Relaxed structures: SrGa2P2

In SrGa2P2, every P atom was replaced by As or Sb. Each began in the structure of SrGa2P2, and the atoms and the lattice relaxed within its symmetry.

SrGa2P2 (P63/mmc), relaxed in PBEsol+D3 (GPAW):
{"group": "P6_3/mmc", "cell": {"a": 3.879, "c": 16.737}, "sites": [["Ga", "4f", "1/3", "2/3", 0.1775], ["P", "4f", "1/3", "2/3", 0.6199], ["Sr", "2a", 0, 0, 0]]}

SrGa2P2 (P63/mmc), relaxed in r2SCAN0 (VASP):
{"group": "P6_3/mmc", "cell": {"a": 3.89, "c": 16.878}, "sites": [["Ga", "4f", "1/3", "2/3", 0.1776], ["P", "4f", "1/3", "2/3", 0.6215], ["Sr", "2a", 0, 0, 0]]}

SrGa2P2 (P63/mmc), relaxed in optB88-vdW (SIESTA):
{"group": "P6_3/mmc", "cell": {"a": 3.968, "c": 17.018}, "sites": [["Ga", "4f", "1/3", "2/3", 0.1773], ["P", "4f", "1/3", "2/3", 0.6192], ["Sr", "2a", 0, 0, 0]]}

SrGa2As2 (P63/mmc), relaxed in PBEsol (VASP):
{"group": "P6_3/mmc", "cell": {"a": 4.031, "c": 17.076}, "sites": [["As", "4f", "1/3", "2/3", 0.6204], ["Ga", "4f", "1/3", "2/3", 0.1785], ["Sr", "2a", 0, 0, 0]]}

SrGa2As2 (P63/mmc), relaxed in PBEsol+D3 (GPAW):
{"group": "P6_3/mmc", "cell": {"a": 4.014, "c": 17.028}, "sites": [["As", "4f", "1/3", "2/3", 0.6199], ["Ga", "4f", "1/3", "2/3", 0.1787], ["Sr", "2a", 0, 0, 0]]}

SrGa2As2 (P63/mmc), relaxed in optB88-vdW (SIESTA):
{"group": "P6_3/mmc", "cell": {"a": 4.117, "c": 17.309}, "sites": [["As", "4f", "1/3", "2/3", 0.6188], ["Ga", "4f", "1/3", "2/3", 0.1784], ["Sr", "2a", 0, 0, 0]]}

SrGa2As2 (P63/mmc), held on the lattice of SrGa2P2, relaxed in r2SCAN (VASP):
{"group": "P6_3/mmc", "cell": {"a": 3.908, "c": 16.903}, "sites": [["As", "4f", "1/3", "2/3", 0.6206], ["Ga", "4f", "1/3", "2/3", 0.1793], ["Sr", "2a", 0, 0, 0]]}

SrGa2As2 (P63/mmc), held on the lattice of SrGa2P2, relaxed in PBEsol (VASP):
{"group": "P6_3/mmc", "cell": {"a": 3.885, "c": 16.751}, "sites": [["As", "4f", "1/3", "2/3", 0.6197], ["Ga", "4f", "1/3", "2/3", 0.1789], ["Sr", "2a", 0, 0, 0]]}

SrGa2As2 (P63/mmc), held on the lattice of SrGa2P2, relaxed in PBEsol+D3 (GPAW):
{"group": "P6_3/mmc", "cell": {"a": 3.88, "c": 16.734}, "sites": [["As", "4f", "1/3", "2/3", 0.6189], ["Ga", "4f", "1/3", "2/3", 0.179], ["Sr", "2a", 0, 0, 0]]}

SrGa2As2 (P63/mmc), held on the lattice of SrGa2P2, relaxed in optB88-vdW (SIESTA):
{"group": "P6_3/mmc", "cell": {"a": 3.969, "c": 17.014}, "sites": [["As", "4f", "1/3", "2/3", 0.6185], ["Ga", "4f", "1/3", "2/3", 0.1789], ["Sr", "2a", 0, 0, 0]]}
